Relaxed structures: Cmc21 WP2(010) on P6/mmm TaB2(10-11)

6 cells of WP2(010) on 7 of TaB2(10-11), with [100] along [1-10-1]; the film is strained by −0.7% and −2.3% in the plane and +0.8% along its normal. The learned potential PET-MAD placed the film on the substrate, for up to three pairs of terminations. DFT then relaxed up to 6 Å on each side of the interface, with the rest of the substrate held and the rest of the film rigid, and the same atoms of each slab alone.

The interface (84 B, 72 P, 42 Ta and 36 W atoms), relaxed in r2SCAN+rVV10:
234
Lattice="-4.623 -4.2523 0 7.7049 -12.757 0 0 0 43.2" pbc="T T F"
B 3.084 -15.171 7.273
B 1.543 -10.919 7.273
B 4.625 -10.919 7.273
B -3.08 -6.666 7.273
B 0.002 -6.666 7.273
B 3.084 -6.666 7.273
B -1.539 -2.414 7.273
B 4.624 -14.518 7.548
B 0.001 -10.266 7.548
B 3.083 -10.266 7.548
B 6.165 -10.266 7.548
B -1.54 -6.013 7.548
B 1.542 -6.013 7.548
B 0.001 -1.761 7.548
Ta 3.083 -12.699 7.679
Ta 6.165 -12.699 7.679
Ta -1.54 -8.447 7.679
Ta 1.542 -8.447 7.679
Ta 4.624 -8.447 7.679
Ta -3.081 -4.194 7.679
Ta 0.001 -4.194 7.679
B 1.542 -13.423 9.314
B 4.624 -13.423 9.314
B 0.001 -9.17 9.314
B 3.083 -9.17 9.314
B -1.54 -4.918 9.314
B 1.542 -4.918 9.314
B 0.001 -0.666 9.314
Ta 3.083 -15.238 9.67
Ta 1.542 -10.986 9.67
Ta 4.625 -10.986 9.67
Ta -3.081 -6.734 9.67
Ta 0.002 -6.734 9.67
Ta 3.084 -6.734 9.67
Ta -1.54 -2.481 9.67
B 3.082 -12.832 9.993
B 6.164 -12.832 9.993
B -1.541 -8.58 9.993
B 1.541 -8.58 9.993
B 4.623 -8.58 9.993
B -3.082 -4.327 9.993
B 0 -4.327 9.993
B 0 -11.684 11.384
B 3.082 -11.684 11.384
B 6.164 -11.684 11.384
B -1.541 -7.432 11.384
B 1.541 -7.432 11.384
B -3.082 -3.18 11.384
B 0 -3.18 11.384
Ta 1.541 -13.528 11.727
Ta 4.623 -13.528 11.727
Ta 0 -9.275 11.727
Ta 3.082 -9.275 11.727
Ta -1.541 -5.023 11.727
Ta 1.541 -5.023 11.727
Ta 0 -0.771 11.727
B 3.082 -15.377 12.075
B 1.541 -11.125 12.075
B 4.623 -11.125 12.075
B 0 -6.873 12.075
B 3.082 -6.873 12.075
B -1.541 -2.62 12.075
B 1.541 -2.62 12.075
B 3.082 -14.261 13.461
B 1.541 -10.008 13.461
B 4.623 -10.008 13.461
B -3.082 -5.756 13.461
B 0 -5.756 13.461
B 3.082 -5.756 13.461
B -1.541 -1.504 13.461
Ta 0.003 -11.854 13.787
Ta 3.085 -11.859 13.805
Ta 6.17 -11.852 13.816
Ta -1.545 -7.595 13.792
Ta 1.538 -7.595 13.776
Ta -3.081 -3.344 13.797
Ta 0.001 -3.332 13.807
B 3.075 -9.453 14.141
B 1.535 -5.184 14.141
B 1.55 -13.696 14.161
B 4.629 -13.693 14.175
B -0.001 -9.446 14.152
B -1.542 -5.185 14.164
B 0.002 -0.933 14.168
B 1.54 -12.548 15.54
B -0.013 -8.305 15.527
B 3.067 -8.305 15.485
B 3.083 -16.79 15.568
B 4.631 -12.541 15.596
B 1.532 -4.056 15.551
B -1.531 -4.042 15.556
Ta 4.615 -10.136 15.843
Ta 0 -5.908 15.843
Ta 3.059 -5.917 15.842
Ta 3.097 -14.377 15.886
Ta 1.525 -10.163 15.873
Ta -3.075 -5.889 15.887
Ta -1.521 -1.631 15.905
B -1.554 -7.752 16.221
B 1.517 -7.743 16.217
B 4.615 -7.737 16.203
B 3.082 -11.973 16.279
B 6.187 -11.966 16.302
B -3.084 -3.47 16.254
B 0.009 -3.48 16.263
B -0.065 -10.86 17.649
B -1.529 -6.62 17.611
B 4.677 -15.128 17.703
B 3.075 -10.856 17.815
B 6.18 -10.781 17.754
Ta 3.057 -8.43 17.82
B 1.525 -6.644 17.796
B 0.018 -2.337 17.775
Ta 1.492 -12.676 17.882
Ta -0.039 -8.439 17.852
Ta 1.542 -4.253 17.93
Ta -1.499 -4.202 17.893
Ta 3.093 -16.908 17.969
Ta 4.672 -12.65 17.987
B 4.614 -10.234 18.229
B 3.134 -14.492 18.33
B 1.46 -10.291 18.336
B -0.029 -6.146 18.306
B 3.054 -6.024 18.251
B -3.032 -6.072 18.391
B -1.514 -1.829 18.361
P -0.316 -4.937 20.006
P 3.949 -14.202 20.139
P 6.257 -12.236 20.121
P -2.583 -6.968 20.11
P 0.996 -10.703 20.172
P 3.11 -8.566 20.253
W -0.508 -7.039 21.326
W 1.789 -4.883 21.297
W 3.759 -16.304 21.39
W 6.089 -14.218 21.433
P -0.344 -9.454 21.415
W 0.568 -12.701 21.456
P 5.318 -10.868 21.532
P 1.929 -7.314 21.5
P -1.503 -3.873 21.543
P 0.799 -1.717 21.544
P 2.946 -13.022 21.579
W 2.882 -10.581 21.583
P -2.06 -7.724 23.135
P 0.248 -5.582 23.14
P 4.587 -14.845 23.206
P 6.917 -12.712 23.2
P 1.275 -11.226 23.253
P 3.61 -9.065 23.27
W 2.176 -14.508 23.421
W 4.506 -12.383 23.403
W 1.146 -8.79 23.396
W 3.464 -6.649 23.381
W -2.225 -5.295 23.403
W 0.09 -3.17 23.401
P -0.992 -8.798 24.642
P 1.317 -6.677 24.64
P 2.354 -12.384 24.68
P 4.662 -10.259 24.681
P -2.03 -3.179 24.674
P 0.284 -1.056 24.677
P 2.848 -15.184 25.721
P 5.16 -13.058 25.721
P 1.821 -9.514 25.721
P 4.133 -7.388 25.721
P -1.518 -5.971 25.721
P 0.794 -3.844 25.721
W 4.982 -15.2 26.955
W 7.293 -13.074 26.955
W 1.643 -11.657 26.955
W 3.954 -9.531 26.955
W -1.696 -8.113 26.955
W 0.616 -5.987 26.955
P 1.766 -14.09 27.206
P 4.078 -11.964 27.206
P 0.739 -8.42 27.206
P 3.05 -6.294 27.206
P -2.6 -4.877 27.206
P -0.289 -2.751 27.206
P 3.436 -15.863 28.784
P 5.747 -13.736 28.784
P 2.408 -10.193 28.784
P 4.72 -8.067 28.784
P -0.931 -6.649 28.784
P 1.381 -4.523 28.784
W 3.314 -13.427 29.035
W 5.626 -11.301 29.035
W -0.024 -9.883 29.035
W 2.287 -7.757 29.035
W -1.052 -4.213 29.035
W 1.26 -2.087 29.035
P 1.184 -13.409 30.27
P 3.495 -11.283 30.27
P 0.157 -7.739 30.27
P 2.468 -5.613 30.27
P -3.182 -4.196 30.27
P -0.871 -2.07 30.27
P 4.022 -14.15 31.324
P 6.333 -12.024 31.324
P 0.683 -10.607 31.324
P 2.995 -8.48 31.324
P -2.656 -7.063 31.324
P -0.344 -4.937 31.324
W 3.835 -16.25 32.596
W 6.146 -14.124 32.596
W 0.496 -12.707 32.596
W 2.807 -10.58 32.596
W -0.531 -7.037 32.596
W 1.78 -4.911 32.596
P 2.931 -13.008 32.756
P 5.243 -10.882 32.756
P -0.407 -9.464 32.756
P 1.904 -7.338 32.756
P -1.435 -3.795 32.756
P 0.877 -1.669 32.756
W 2.153 -14.467 34.512
W 4.465 -12.341 34.512
W 1.126 -8.797 34.512
W 3.437 -6.671 34.512
W -2.213 -5.253 34.512
W 0.098 -3.127 34.512
P 4.613 -14.807 34.552
P 6.925 -12.681 34.552
P 1.274 -11.263 34.552
P 3.586 -9.137 34.552
P -2.064 -7.72 34.552
P 0.247 -5.593 34.552
P 2.45 -12.481 35.966
P 4.762 -10.355 35.966
P -0.888 -8.937 35.966
P 1.423 -6.811 35.966
P -1.916 -3.267 35.966
P 0.396 -1.141 35.966

The strained slab of Cmc21 WP2(010) alone (72 P and 36 W atoms), relaxed in r2SCAN+rVV10:
108
Lattice="-4.623 -4.2523 0 7.7049 -12.757 0 0 0 30.24" pbc="T T F"
P 4.073 -14.241 7.143
P 6.385 -12.115 7.143
P 0.734 -10.698 7.143
P 3.046 -8.572 7.143
P -2.605 -7.154 7.143
P -0.293 -5.028 7.143
W 3.808 -16.267 8.54
W 6.119 -14.141 8.54
W 2.78 -10.597 8.54
W 5.092 -8.471 8.54
W -0.559 -7.054 8.54
W 1.753 -4.928 8.54
P 2.949 -13.075 8.649
P 5.261 -10.949 8.649
P -0.389 -9.531 8.649
P 1.922 -7.405 8.649
P -1.417 -3.861 8.649
P 0.895 -1.735 8.649
P 4.618 -14.839 10.327
P 6.929 -12.713 10.327
P 1.279 -11.295 10.327
P 3.59 -9.169 10.327
P -2.06 -7.752 10.327
P 0.251 -5.626 10.327
W 2.171 -14.529 10.531
W 4.482 -12.402 10.531
W 1.143 -8.859 10.531
W 3.455 -6.733 10.531
W -2.196 -5.315 10.531
W 0.116 -3.189 10.531
P 2.344 -12.41 11.791
P 4.655 -10.284 11.791
P -0.995 -8.866 11.791
P 1.317 -6.74 11.791
P -2.022 -3.196 11.791
P 0.289 -1.07 11.791
P 2.846 -15.219 12.847
P 5.158 -13.092 12.847
P 1.819 -9.549 12.847
P 4.131 -7.423 12.847
P -1.52 -6.005 12.847
P 0.792 -3.879 12.847
W 4.98 -15.235 14.081
W 7.291 -13.109 14.081
W 1.641 -11.691 14.081
W 3.953 -9.565 14.081
W -1.698 -8.148 14.081
W 0.614 -6.022 14.081
P 1.764 -14.125 14.332
P 4.076 -11.999 14.332
P 0.737 -8.455 14.332
P 3.048 -6.329 14.332
P -2.602 -4.911 14.332
P -0.291 -2.785 14.332
P 3.434 -15.897 15.91
P 5.745 -13.771 15.91
P 2.406 -10.227 15.91
P 4.718 -8.101 15.91
P -0.933 -6.684 15.91
P 1.379 -4.558 15.91
W 3.312 -13.461 16.161
W 5.624 -11.335 16.161
W -0.026 -9.918 16.161
W 2.285 -7.792 16.161
W -1.054 -4.248 16.161
W 1.258 -2.122 16.161
P 1.182 -13.444 17.395
P 3.493 -11.318 17.395
P 0.155 -7.774 17.395
P 2.466 -5.648 17.395
P -3.184 -4.23 17.395
P -0.873 -2.104 17.395
P 4.02 -14.185 18.45
P 6.331 -12.059 18.45
P 0.681 -10.641 18.45
P 2.993 -8.515 18.45
P -2.658 -7.098 18.45
P -0.346 -4.971 18.45
W 3.833 -16.285 19.722
W 6.144 -14.159 19.722
W 2.805 -10.615 19.722
W 5.117 -8.489 19.722
W -0.533 -7.071 19.722
W 1.778 -4.945 19.722
P 2.929 -13.043 19.882
P 5.241 -10.917 19.882
P -0.409 -9.499 19.882
P 1.902 -7.373 19.882
P -1.437 -3.829 19.882
P 0.875 -1.703 19.882
W 2.151 -14.501 21.638
W 4.463 -12.375 21.638
W 1.124 -8.832 21.638
W 3.435 -6.705 21.638
W -2.215 -5.288 21.638
W 0.097 -3.162 21.638
P 4.611 -14.841 21.678
P 6.923 -12.715 21.678
P 1.272 -11.298 21.678
P 3.584 -9.172 21.678
P -2.066 -7.754 21.678
P 0.245 -5.628 21.678
P 2.448 -12.515 23.092
P 4.76 -10.389 23.092
P -0.89 -8.972 23.092
P 1.421 -6.846 23.092
P -1.918 -3.302 23.092
P 0.394 -1.176 23.092
